Relaxed surfaces of SrGa12O19 (P63mc)

Miller indices refer to the conventional cell with roughly a = 5.9 Å, c = 23.1 Å. A slab's termination, or an adsorbate's site, needn't be the most stable one. Unless it was free, the lattice is the bulk crystal's, which may come from another functional.

A (10-15) slab (96 Ga, 152 O and 8 Sr atoms), relaxed in r2SCAN with the first 95 atoms held:
256
Lattice="5.797 0 0 2.8985 33.9216 0 0 0 28.7545" pbc="T T F"
Ga 5.797 16.895 11.944
Ga 1.44 2.44 12.205
Ga 4.357 2.44 12.205
O 1.549 13.85 12.241
O 4.248 13.85 12.241
O 1.544 0.355 12.326
O 4.253 0.355 12.326
O 1.583 7.018 12.39
O 4.214 7.018 12.39
Ga 2.899 33.236 12.507
Ga 2.899 15.241 12.613
Ga 5.797 31.163 12.714
O 4.214 23.475 12.848
O 7.38 23.475 12.848
O 4.248 30.107 12.882
O 7.346 30.107 12.882
O 1.544 16.616 12.963
O 4.253 16.616 12.963
Ga 4.366 28.04 13.026
Ga 7.228 28.04 13.026
Ga 5.797 13.583 13.277
Ga 2.899 18.166 13.327
Ga 2.899 24.949 13.342
O 2.899 2.417 13.432
O 5.797 2.473 13.429
O 5.797 9.213 13.445
O 2.899 9.255 13.424
O 4.31 19.418 13.444
O 7.284 19.418 13.444
O 4.387 26.199 13.439
O 7.207 26.199 13.439
Ga 1.468 10.475 13.574
Ga 4.329 10.475 13.574
Ga 5.797 22.89 13.564
Ga 2.899 0.57 13.904
O 2.899 5.333 13.922
Ga 2.899 7.369 13.904
O 2.899 11.913 13.928
Sr 5.797 5.189 13.994
O 5.797 11.865 14.046
O 2.899 32.298 14.126
O 5.797 32.427 14.105
Ga 2.899 30.344 14.301
O 2.899 14.88 14.541
O 5.797 28.255 14.49
O 2.899 28.377 14.454
Sr 2.899 21.531 14.557
O 5.797 14.847 14.667
Ga 5.797 19.392 14.692
O 5.797 21.445 14.693
Ga 5.797 26.206 14.693
Ga 1.44 16.297 15.026
Ga 4.357 16.297 15.026
O 2.899 17.52 15.12
O 5.797 24.316 15.133
O 1.487 0.567 15.161
O 4.31 0.567 15.161
O 1.41 7.347 15.158
O 4.387 7.347 15.158
O 5.797 17.512 15.176
O 2.899 24.291 15.173
Ga 5.797 1.812 15.255
Ga 2.899 4.072 15.252
Ga 5.797 8.594 15.284
Ga 2.899 13.18 15.321
O 1.349 10.135 15.618
O 4.448 10.135 15.618
Ga 4.357 32.646 15.582
Ga 7.237 32.646 15.582
O 4.253 30.562 15.703
O 7.341 30.562 15.703
O 1.315 3.303 15.766
O 4.482 3.303 15.766
Ga 5.797 29.521 15.884
Ga 5.797 11.526 15.989
Ga 2.899 27.448 16.091
O 4.482 19.76 16.225
O 7.112 19.76 16.225
O 1.354 12.901 16.34
O 4.443 12.901 16.34
O 4.448 26.392 16.258
O 7.146 26.392 16.258
Ga 4.329 24.325 16.402
Ga 7.265 24.325 16.402
Ga 2.899 9.868 16.654
Ga 5.797 14.451 16.704
Ga 5.797 21.234 16.718
O 2.899 5.498 16.821
O 5.797 5.54 16.8
O 1.411 15.703 16.82
O 4.386 15.703 16.82
O 4.309 22.484 16.815
O 7.285 22.484 16.815
O 2.899 32.623 16.809
O 5.797 32.68 16.806
O 5.797 1.529 7.602
O 2.899 22.322 7.683
O 5.797 24.899 7.72
O 2.899 1.768 7.774
O 5.797 22.39 7.949
O 5.797 28.446 7.966
Ga 4.344 23.602 8.124
Ga 7.25 23.602 8.124
Sr 2.899 29.158 8.106
Ga 2.899 0.05 8.216
O 2.899 24.856 8.182
O 1.444 7.784 8.301
O 4.353 7.784 8.301
Ga 5.797 26.64 8.253
O 5.797 32.092 8.287
O 1.39 14.897 8.374
O 4.407 14.897 8.374
O 2.899 31.55 8.399
Ga 5.797 16.08 8.589
Ga 5.797 8.846 8.713
O 4.485 17.593 8.816
O 7.109 17.593 8.816
Ga 2.899 3.128 9.025
O 1.423 4.275 8.955
O 4.374 4.275 8.955
Ga 1.461 6.157 9.049
Ga 4.336 6.157 9.049
O 1.327 10.536 9.014
O 4.47 10.536 9.014
Ga 2.899 11.357 8.961
Ga 2.899 21.08 8.993
Ga 5.797 1.045 9.288
Ga 5.797 18.841 9.267
O 4.484 20.309 9.507
O 7.11 20.309 9.507
Ga 4.331 31.81 9.543
Ga 7.263 31.81 9.543
O 4.461 26.849 9.557
O 7.133 26.849 9.557
O 4.405 33.839 9.59
O 7.189 33.839 9.59
Ga 2.899 17.227 9.736
Ga 2.899 25.969 9.745
Ga 5.797 21.894 9.857
O 2.899 12.907 10.014
O 4.34 23.127 10.006
O 7.254 23.127 10.006
Ga 5.797 28.682 9.959
O 4.33 29.885 10.012
O 7.264 29.885 10.012
O 5.797 12.95 10.134
Ga 1.405 14.21 10.072
Ga 4.392 14.21 10.072
O 5.797 6.159 10.223
O 2.899 6.298 10.195
Ga 5.797 4.2 10.4
Ga 5.797 11.077 10.492
O 5.797 9.015 10.616
O 5.797 15.645 10.611
O 2.899 2.113 10.75
O 5.797 2.245 10.743
Sr 2.899 8.77 10.675
O 2.899 15.564 10.663
Ga 2.899 0.141 10.962
O 2.899 31.937 11.124
O 5.797 32.064 11.064
O 5.797 18.61 11.195
O 2.899 18.557 11.265
Ga 2.899 23.135 11.317
O 2.899 25.073 11.337
Ga 2.899 29.948 11.321
Sr 5.797 25.326 11.351
Ga 4.349 19.967 11.611
Ga 7.245 19.967 11.611
O 2.899 21.21 11.604
O 5.797 21.227 11.691
O 1.38 4.281 11.807
O 4.417 4.281 11.807
O 1.506 11.064 11.763
O 4.291 11.064 11.763
O 5.797 27.977 11.767
O 2.899 28.111 11.828
Ga 2.899 5.438 11.921
Ga 5.797 7.72 11.903
Ga 2.899 12.353 11.952
Ga 2.899 18.939 16.585
Ga 1.44 6.794 16.945
Ga 4.357 6.794 16.945
Sr 2.899 1.428 17.161
Ga 5.797 3.651 17.211
O 5.797 1.705 17.276
Ga 2.899 30.753 17.251
O 2.899 8.139 17.394
O 5.797 8.202 17.354
O 5.797 28.606 17.546
O 2.899 28.728 17.49
Ga 5.797 26.651 17.623
O 5.797 24.651 17.848
O 5.797 11.197 17.939
O 2.899 24.481 17.862
O 2.899 11.116 17.99
O 2.899 17.764 17.973
Sr 5.797 17.971 17.971
Ga 2.899 15.64 18.096
Ga 2.899 22.519 18.082
Ga 1.495 12.507 18.516
Ga 4.302 12.507 18.516
O 2.899 13.802 18.466
O 5.797 20.536 18.507
O 2.899 20.67 18.475
O 1.377 3.747 18.62
O 4.42 3.747 18.62
O 5.797 13.865 18.591
O 4.332 30.796 18.57
O 7.262 30.796 18.57
Ga 5.797 32.024 18.624
Ga 2.899 4.91 18.745
Ga 5.797 0.787 18.838
Ga 5.797 9.504 18.862
O 1.573 6.427 19.026
O 4.224 6.427 19.026
O 4.396 26.824 19.026
O 7.198 26.824 19.026
O 4.451 33.795 19.046
O 7.143 33.795 19.046
Ga 4.325 28.902 19.056
Ga 7.269 28.902 19.056
Ga 2.899 7.917 19.302
Ga 2.899 25.724 19.281
Ga 5.797 5.518 19.486
O 1.56 16.239 19.577
O 4.237 16.239 19.577
Ga 4.346 20.591 19.639
Ga 7.248 20.591 19.639
Ga 5.797 23.735 19.574
Ga 5.797 15.37 19.669
O 1.592 9.16 19.784
O 4.205 9.16 19.784
O 4.304 22.547 19.792
O 7.29 22.547 19.792
Ga 2.899 17.859 19.884
Ga 2.899 10.68 20.037
O 1.504 11.863 20.223
O 4.293 11.863 20.223
O 2.899 29.133 20.211
Ga 2.899 0.117 20.336
O 4.334 18.947 20.323
O 7.26 18.947 20.323
O 5.797 28.587 20.303
O 5.797 1.893 20.399
Ga 5.797 26.721 20.387
Sr 2.899 31.599 20.444
Ga 1.439 3.167 20.491
Ga 4.358 3.167 20.491
O 5.797 32.227 20.631
O 2.899 4.364 20.654
O 2.899 1.859 20.853
O 2.899 24.964 20.871
O 5.797 25.016 20.863
O 5.797 4.423 20.956
Ga 2.899 23.196 21.249

A (1 0 -1 10) slab (120 Ga, 190 O and 10 Sr atoms), relaxed in r2SCAN with the first 193 atoms held:
320
Lattice="5.797 0 0 0 55.145 0 0 0 30.2943" pbc="T T F"
O 1.544 31.144 11.941
O 4.253 31.144 11.941
Ga 0 54.21 12.003
Ga 2.899 6.44 12.079
Ga 0 17.483 12.083
O 0 19.425 12.202
O 2.899 19.379 12.21
O 0 35.915 12.194
O 2.899 35.89 12.245
O 2.899 46.915 12.24
O 0 46.951 12.21
Ga 2.899 1.102 12.441
Ga 0 13.931 12.357
Ga 2.899 37.828 12.36
Ga 2.899 41.503 12.357
Ga 0 48.885 12.369
O 1.349 24.162 12.484
O 4.448 24.162 12.484
O 1.354 2.148 12.588
O 4.443 2.148 12.588
O 1.583 13.042 12.611
O 4.214 13.042 12.611
Ga 1.431 20.541 12.72
Ga 4.366 20.541 12.72
Ga 2.899 32.509 12.762
Ga 0 43.532 12.775
O 0 50.897 12.804
O 2.899 51.025 12.806
O 2.899 29.009 12.911
Sr 0 39.905 12.885
O 0 28.938 13.022
O 2.899 39.782 12.989
Ga 1.459 4.169 13.11
Ga 4.338 4.169 13.11
Ga 2.899 27.151 13.133
O 1.487 6.052 13.274
O 4.31 6.052 13.274
O 1.488 17.078 13.269
O 4.309 17.078 13.269
Ga 0 25.372 13.263
O 1.487 33.664 13.256
O 4.31 33.664 13.256
O 1.488 44.692 13.25
O 4.309 44.692 13.25
Ga 2.899 52.944 13.263
Ga 2.899 23.59 13.388
Ga 1.468 46.571 13.421
Ga 4.329 46.571 13.421
O 0 21.801 13.496
Sr 0 10.809 13.578
O 2.899 10.968 13.553
O 2.899 21.719 13.594
Ga 0 7.209 13.745
O 2.899 54.858 13.694
O 0 54.987 13.714
Ga 2.899 18.227 13.771
Ga 1.44 30.208 13.807
Ga 4.357 30.208 13.807
O 1.583 37.709 13.931
O 4.214 37.709 13.931
O 1.349 48.582 13.916
O 4.448 48.582 13.916
O 1.354 26.573 14.018
O 4.443 26.573 14.018
Ga 2.899 49.639 14.08
Ga 0 1.869 14.156
Ga 2.899 12.912 14.16
O 0 3.772 14.271
O 2.899 3.826 14.286
O 0 14.808 14.287
O 2.899 14.854 14.28
O 0 31.319 14.322
O 2.899 31.344 14.271
O 0 42.345 14.317
O 2.899 42.381 14.287
Ga 2.899 9.36 14.434
Ga 0 33.258 14.437
Ga 0 36.933 14.434
Ga 2.899 44.314 14.446
Ga 0 51.677 14.518
O 1.549 19.591 14.561
O 4.248 19.591 14.561
O 1.315 8.472 14.688
O 4.482 8.472 14.688
O 1.544 52.723 14.665
O 4.253 52.723 14.665
Ga 1.468 15.971 14.797
Ga 4.329 15.971 14.797
Ga 0 27.938 14.839
Ga 2.899 38.961 14.853
O 2.899 46.327 14.881
O 0 46.455 14.883
O 0 24.438 14.988
Sr 2.899 35.335 14.963
O 2.899 24.368 15.099
O 0 35.212 15.066
Ga 0 22.581 15.211
Ga 1.44 54.744 15.188
Ga 4.357 54.744 15.188
O 1.41 12.507 15.346
O 4.387 12.507 15.346
Ga 2.899 20.801 15.34
O 1.411 29.094 15.333
O 4.386 29.094 15.333
O 1.41 40.121 15.328
O 4.387 40.121 15.328
Ga 0 48.374 15.34
O 1.411 1.482 15.351
O 4.386 1.482 15.351
Ga 0 19.02 15.465
Ga 1.431 42 15.498
Ga 4.366 42 15.498
O 0 6.398 15.63
O 2.899 17.231 15.574
Sr 2.899 6.239 15.655
O 0 17.149 15.671
Ga 2.899 2.638 15.822
Ga 0 13.656 15.849
O 0 50.287 15.772
O 2.899 50.417 15.791
Ga 1.459 25.638 15.884
Ga 4.338 25.638 15.884
O 1.315 33.138 16.009
O 4.482 33.138 16.009
O 1.549 44.012 15.994
O 4.248 44.012 15.994
O 1.544 22.003 16.095
O 4.253 22.003 16.095
Ga 0 8.342 16.237
Ga 0 45.069 16.158
Ga 2.899 52.444 16.233
O 0 26.774 16.349
O 2.899 54.346 16.349
O 2.899 10.238 16.364
O 0 10.284 16.357
O 2.899 26.749 16.399
O 0 37.81 16.364
O 2.899 37.774 16.394
O 0 54.401 16.363
Ga 0 4.79 16.511
Ga 2.899 28.687 16.514
Ga 2.899 32.362 16.511
Ga 0 39.744 16.523
O 1.349 15.021 16.638
O 4.448 15.021 16.638
Ga 2.899 47.106 16.595
O 1.354 48.152 16.742
O 4.443 48.152 16.742
O 1.583 3.901 16.765
O 4.214 3.901 16.765
Ga 1.431 11.4 16.874
Ga 4.366 11.4 16.874
Ga 2.899 23.368 16.916
Ga 0 34.391 16.93
Sr 0 30.764 17.04
O 0 41.756 16.958
O 2.899 41.884 16.961
O 2.899 19.868 17.065
O 2.899 30.641 17.143
O 0 19.797 17.176
Ga 2.899 18.01 17.288
Ga 1.459 50.173 17.265
Ga 4.338 50.173 17.265
O 1.488 7.937 17.423
O 4.309 7.937 17.423
Ga 0 16.231 17.418
O 1.487 24.523 17.41
O 4.31 24.523 17.41
O 1.488 35.551 17.405
O 4.309 35.551 17.405
Ga 2.899 43.803 17.418
O 1.487 52.056 17.428
O 4.31 52.056 17.428
Ga 2.899 14.449 17.542
Ga 1.468 37.43 17.575
Ga 4.329 37.43 17.575
Sr 0 1.668 17.732
O 2.899 1.827 17.708
O 2.899 12.578 17.748
O 0 12.66 17.651
O 2.899 45.717 17.849
Ga 2.899 9.086 17.926
O 0 45.846 17.868
Ga 0 53.213 17.899
Ga 1.44 21.067 17.962
Ga 4.357 21.067 17.962
O 1.349 39.441 18.071
O 4.448 39.441 18.071
O 1.354 17.433 18.172
O 4.443 17.433 18.172
Ga 2.899 40.498 18.235
Ga 2.899 3.771 18.314
Ga 0 47.873 18.31
O 1.265 51.316 7.788
O 4.532 51.316 7.788
O 0 0.837 7.984
O 2.899 0.799 8.084
Ga 2.899 50.847 8.392
Ga 0 52.495 8.63
O 2.899 49.048 8.775
Sr 0 49.131 8.867
Ga 1.407 0.602 9.131
Ga 4.39 0.602 9.131
O 1.504 26.373 9.122
O 4.293 26.373 9.122
O 1.392 53.784 9.122
O 4.405 53.784 9.122
O 2.899 20.277 9.351
Sr 0 19.655 9.663
Ga 2.899 27.386 9.733
O 1.379 2.57 9.765
O 4.418 2.57 9.765
O 1.547 46.726 9.778
O 4.25 46.726 9.778
O 2.899 23.815 10.072
O 0 23.953 10.15
Ga 2.899 3.293 10.24
Ga 2.899 21.949 10.193
O 0 51.422 10.215
O 2.899 51.596 10.21
Ga 2.899 53.546 10.263
Ga 2.899 18.659 10.395
Ga 1.459 25.097 10.41
Ga 4.338 25.097 10.41
O 1.577 28.807 10.367
O 4.22 28.807 10.367
Ga 2.899 48.014 10.401
O 1.332 17.821 10.473
O 4.465 17.821 10.473
Ga 0 46.113 10.471
O 2.899 0.288 10.758
O 0 0.471 10.756
O 0 33.656 10.796
Sr 2.899 44.749 10.851
O 0 44.363 10.972
Ga 0 2.456 11.087
Ga 0 28.107 11.105
O 2.899 33.675 11.087
O 1.351 21.622 11.185
O 4.446 21.622 11.185
Ga 2.899 29.81 11.191
O 1.418 49.236 11.157
O 4.379 49.236 11.157
Ga 1.44 51.133 11.374
Ga 4.357 51.133 11.374
O 0 15.519 11.505
O 0 26.305 11.537
O 2.899 26.333 11.472
Ga 0 32.012 11.463
O 2.899 4.534 11.636
Sr 2.899 15.289 11.7
Ga 0 22.886 11.681
Ga 1.411 34.753 11.71
Ga 4.386 34.753 11.71
O 0 4.234 11.785
O 1.265 41.958 11.919
O 4.532 41.958 11.919
O 1.535 53.135 11.88
O 4.262 53.135 11.88
Ga 0 23.85 18.067
Ga 2.899 54.85 18.267
O 2.899 22.202 18.384
O 0 49.732 18.396
O 0 5.644 18.481
O 2.899 49.794 18.481
O 0 22.17 18.579
Ga 2.899 34.994 18.568
Ga 0 42.378 18.699
O 1.227 54.616 18.721
O 4.57 54.616 18.721
O 1.574 10.39 18.751
O 4.223 10.39 18.751
O 1.503 43.541 18.808
O 4.294 43.541 18.808
O 0 37.365 18.861
Ga 1.426 6.807 19.005
Ga 4.371 6.807 19.005
Ga 0 18.647 19.017
O 2.899 5.395 19.077
Ga 0 9.532 19.149
O 2.899 36.986 19.05
O 0 15.225 19.153
O 2.899 15.195 19.244
Ga 1.433 45.475 19.373
Ga 4.364 45.475 19.373
Ga 2.899 48.305 19.442
Ga 2.899 11.759 19.462
Ga 0 13.379 19.538
O 1.403 19.926 19.496
O 4.394 19.926 19.496
O 2.899 7.856 19.571
Ga 0 39.117 19.585
O 1.377 47.414 19.566
O 4.42 47.414 19.566
O 0 7.884 19.865
O 2.899 41.254 19.928
O 0 41.08 19.99
Ga 2.899 19.137 20.096
O 1.568 12.701 20.316
O 4.229 12.701 20.316
Ga 1.411 16.266 20.287
Ga 4.386 16.266 20.287
Ga 2.899 38.213 20.431
Ga 2.899 43.116 20.407
O 0 17.517 20.505
O 2.899 45.062 20.452
O 0 45.163 20.58
O 2.899 17.486 20.678
O 1.373 38.941 20.899
O 4.424 38.941 20.899
Ga 2.899 14.079 21.045
Ga 0 43.62 21.542
O 1.473 15.054 21.616
O 4.324 15.054 21.616
Ga 1.441 40.78 21.708
Ga 4.356 40.78 21.708
O 1.542 42.803 21.684
O 4.255 42.803 21.684
O 2.899 40.428 22.701
O 0 40.728 22.786

A (10-19) slab (120 Ga, 190 O and 10 Sr atoms), relaxed in r2SCAN with the first 192 atoms held:
320
Lattice="5.797 0 0 2.8985 50.6172 0 0 0 30.7319" pbc="T T F"
Ga 5.797 25.65 12.065
Ga 2.899 1.367 12.239
O 4.214 38.003 12.226
O 7.38 38.003 12.226
O 1.354 2.418 12.342
O 4.443 2.418 12.342
Ga 2.899 23.875 12.262
O 1.488 17.363 12.411
O 4.309 17.363 12.411
O 5.797 22.092 12.444
Ga 4.357 30.505 12.41
Ga 7.237 30.505 12.41
O 2.899 42.686 12.389
O 5.797 42.651 12.421
O 2.899 22.014 12.545
Ga 2.899 44.625 12.469
Ga 1.459 4.459 12.782
Ga 4.338 4.459 12.782
O 4.443 26.881 12.769
O 7.151 26.881 12.769
O 2.899 31.659 12.827
Ga 5.797 37.249 12.76
O 2.899 46.654 12.821
O 5.797 46.781 12.818
O 1.487 6.347 12.868
O 4.31 6.347 12.868
O 2.899 11.27 12.945
Ga 2.899 18.531 12.865
O 5.797 31.636 12.878
Ga 5.797 33.577 12.914
Sr 5.797 11.112 12.976
Ga 2.899 39.293 13.095
Ga 5.797 48.718 13.196
Ga 5.797 7.522 13.291
Sr 2.899 35.674 13.354
O 2.899 0.03 13.548
Ga 2.899 13.237 13.472
O 5.797 15.137 13.521
O 2.899 15.183 13.512
Ga 5.797 28.278 13.534
O 5.797 35.556 13.462
O 4.387 40.471 13.522
O 7.207 40.471 13.522
O 5.797 0.16 13.563
O 1.549 19.927 13.598
O 4.248 19.927 13.598
Ga 4.366 42.356 13.615
Ga 7.228 42.356 13.615
O 5.797 24.788 13.826
Ga 5.797 2.203 13.921
Ga 2.899 9.7 13.891
O 2.899 24.722 13.94
O 5.797 4.109 13.958
O 2.899 4.164 13.97
Ga 1.468 16.319 13.983
Ga 4.329 16.319 13.983
O 4.386 29.453 13.98
O 7.208 29.453 13.98
O 4.248 44.386 14.028
O 7.346 44.386 14.028
Ga 5.797 22.941 14.125
Ga 5.797 45.449 14.148
O 1.315 8.822 14.182
O 4.482 8.822 14.182
Ga 2.899 21.168 14.327
Ga 5.797 19.393 14.525
O 4.482 33.522 14.489
O 7.112 33.522 14.489
Ga 2.899 47.502 14.502
O 4.443 48.553 14.605
O 7.151 48.553 14.605
O 1.41 12.882 14.674
O 4.387 12.882 14.674
O 2.899 17.61 14.707
Ga 4.338 26.023 14.673
Ga 7.256 26.023 14.673
O 2.899 38.17 14.684
O 5.797 38.205 14.652
Ga 5.797 40.143 14.732
O 5.797 17.532 14.808
O 1.544 22.4 15.032
O 4.253 22.4 15.032
Ga 2.899 32.768 15.023
Ga 4.338 50.595 15.045
Ga 7.256 50.595 15.045
O 1.411 1.865 15.131
O 4.386 1.865 15.131
Ga 5.797 14.05 15.128
O 2.899 27.154 15.141
O 5.797 27.177 15.09
O 5.797 42.172 15.084
O 2.899 42.3 15.081
Sr 2.899 6.631 15.239
O 5.797 6.789 15.208
Ga 2.899 29.096 15.177
Ga 5.797 34.811 15.358
Ga 2.899 44.236 15.459
Ga 2.899 3.04 15.554
Sr 5.797 31.193 15.617
Ga 5.797 8.756 15.735
O 2.899 31.074 15.725
O 2.899 10.655 15.784
O 5.797 10.701 15.775
Ga 2.899 23.797 15.797
O 4.309 35.99 15.785
O 7.285 35.99 15.785
O 2.899 46.166 15.811
O 5.797 46.296 15.826
O 1.349 15.446 15.861
O 4.448 15.446 15.861
Ga 4.329 37.874 15.878
Ga 7.265 37.874 15.878
O 2.899 20.306 16.089
Ga 5.797 5.218 16.154
Ga 1.431 11.838 16.246
Ga 4.366 11.838 16.246
O 5.797 20.24 16.203
O 1.487 24.972 16.243
O 4.31 24.972 16.243
Ga 5.797 48.339 16.184
O 5.797 50.245 16.221
O 2.899 50.3 16.233
O 4.448 39.905 16.291
O 7.146 39.905 16.291
O 1.583 4.341 16.444
O 4.214 4.341 16.444
Ga 2.899 18.459 16.388
Ga 2.899 40.967 16.411
Ga 5.797 16.687 16.59
Ga 2.899 14.912 16.788
O 4.214 29.041 16.752
O 7.38 29.041 16.752
Ga 5.797 43.021 16.765
O 1.488 8.4 16.937
O 4.309 8.4 16.937
Ga 1.44 21.542 16.936
Ga 4.357 21.542 16.936
O 2.899 33.723 16.915
O 5.797 33.689 16.947
O 4.253 44.072 16.868
O 7.341 44.072 16.868
O 5.797 13.129 16.97
Ga 2.899 35.662 16.995
O 2.899 13.051 17.071
O 1.354 17.918 17.295
O 4.443 17.918 17.295
Ga 5.797 28.286 17.286
O 2.899 37.691 17.347
O 5.797 37.818 17.344
Ga 4.357 46.113 17.308
Ga 7.237 46.113 17.308
Ga 2.899 9.569 17.391
O 2.899 22.696 17.353
O 5.797 22.673 17.404
Ga 5.797 24.614 17.44
O 4.386 48.001 17.394
O 7.208 48.001 17.394
Sr 5.797 2.15 17.502
O 2.899 2.307 17.471
Ga 2.899 30.33 17.621
Ga 5.797 39.755 17.722
Ga 2.899 49.176 17.817
Sr 2.899 26.711 17.88
Ga 2.899 4.275 17.998
O 2.899 6.22 18.038
O 5.797 6.174 18.047
O 5.797 26.593 17.988
O 4.387 31.508 18.048
O 7.207 31.508 18.048
O 1.549 10.965 18.124
O 4.248 10.965 18.124
Ga 5.797 19.316 18.06
Ga 4.366 33.393 18.141
Ga 7.228 33.393 18.141
O 5.797 41.684 18.074
O 2.899 41.815 18.089
Ga 2.899 0.737 18.417
O 5.797 15.825 18.352
Ga 2.899 43.858 18.447
Ga 1.468 7.356 18.509
Ga 4.329 7.356 18.509
O 2.899 15.759 18.466
O 1.411 20.491 18.506
O 4.386 20.491 18.506
O 2.899 45.764 18.484
O 5.797 45.819 18.496
O 4.248 35.423 18.554
O 7.346 35.423 18.554
Ga 5.797 13.978 18.651
Ga 5.797 36.486 18.674
O 4.214 50.477 18.707
O 7.38 50.477 18.707
O 5.797 0.911 7.763
O 4.164 46.892 7.786
O 7.43 46.892 7.786
O 2.899 0.936 7.873
Ga 5.797 46.455 8.412
Ga 2.899 48.102 8.584
Ga 1.41 0.756 8.923
Ga 4.387 0.756 8.923
O 5.797 44.673 8.871
Sr 2.899 44.74 8.957
O 4.292 49.408 9.02
O 7.302 49.408 9.02
O 1.376 2.737 9.487
O 4.421 2.737 9.487
Ga 2.899 3.471 9.94
O 4.435 42.435 9.93
O 7.159 42.435 9.93
O 1.356 22.003 10.122
O 4.441 22.003 10.122
O 2.899 47.084 10.207
O 5.797 47.262 10.2
Ga 5.797 49.216 10.178
O 5.797 0.702 10.538
Ga 5.797 43.692 10.548
O 2.899 0.502 10.578
O 5.797 15.914 10.624
Ga 5.797 23.096 10.749
Ga 2.899 41.831 10.656
Ga 5.797 2.685 10.824
Sr 2.899 15.294 10.964
O 5.797 19.498 11.157
O 2.899 40.12 11.225
Sr 5.797 40.309 11.224
O 4.317 44.941 11.244
O 7.278 44.941 11.244
O 2.899 4.768 11.273
O 2.899 19.601 11.302
O 5.797 4.477 11.445
Ga 5.797 17.667 11.353
O 4.471 24.506 11.371
O 7.123 24.506 11.371
Ga 4.336 46.845 11.382
Ga 7.258 46.845 11.382
Ga 1.452 20.794 11.477
Ga 4.345 20.794 11.477
O 2.899 29.372 11.531
Ga 2.899 6.693 11.59
Ga 5.797 14.374 11.744
O 5.797 29.358 11.814
O 4.429 48.87 11.797
O 7.165 48.87 11.797
Ga 2.899 49.981 11.813
O 1.54 13.465 11.86
O 4.257 13.465 11.86
Ga 2.899 27.763 12.253
Ga 2.899 12.157 18.938
Ga 5.797 10.448 19.094
Ga 2.899 38.435 19.054
O 4.412 39.566 19.131
O 7.182 39.566 19.131
O 1.46 3.881 19.22
O 4.337 3.881 19.22
Ga 1.445 16.971 19.223
Ga 4.352 16.971 19.223
Ga 2.899 19.787 19.163
Ga 5.797 31.008 19.239
O 5.797 8.544 19.306
O 2.899 8.589 19.275
O 2.899 33.38 19.427
O 1.547 13.485 19.529
O 4.25 13.485 19.529
O 5.797 18.162 19.563
O 5.797 33.011 19.634
Ga 4.368 41.673 19.609
Ga 7.226 41.673 19.609
O 4.37 43.576 19.641
O 7.224 43.576 19.641
Ga 5.797 4.989 19.73
O 2.899 18.129 19.756
Sr 5.797 48.001 19.792
O 2.899 48.545 19.983
Ga 2.899 35.163 20.077
Ga 5.797 44.824 20.105
Ga 2.899 50.404 20.08
O 2.899 1.6 20.341
O 5.797 37.318 20.34
O 1.325 6.373 20.432
O 4.472 6.373 20.432
Ga 2.899 14.645 20.39
O 2.899 37.145 20.381
Ga 2.899 46.435 20.39
O 2.899 11.231 20.653
O 5.797 11.266 20.741
Ga 5.797 39.258 20.686
O 5.797 41.191 20.71
Ga 1.475 2.776 20.825
Ga 4.322 2.776 20.825
Ga 2.899 5.47 20.801
O 1.491 15.93 20.819
O 4.306 15.93 20.819
O 2.899 41.347 20.795
O 5.797 1.421 20.851
O 4.558 46.168 20.863
O 7.036 46.168 20.863
Ga 5.797 34.301 20.962
Ga 5.797 7.742 21.063
Ga 2.899 9.384 21.133
O 5.797 3.869 21.362
O 4.272 35.05 21.394
O 7.322 35.05 21.394
Ga 5.797 15.155 21.452
O 2.899 3.884 21.658
Ga 1.484 12.294 21.812
Ga 4.313 12.294 21.812
Ga 2.899 39.838 21.782
O 1.313 8.751 21.886
O 4.484 8.751 21.886
O 2.899 13.552 21.907
Ga 4.341 36.974 22.047
Ga 7.253 36.974 22.047
O 4.423 38.976 21.975
O 7.171 38.976 21.975
O 5.797 13.543 22.131
Ga 5.797 10.119 22.619
O 1.436 11.103 23.135
O 4.361 11.103 23.135
O 5.797 36.647 23.077
O 2.899 36.928 23.15
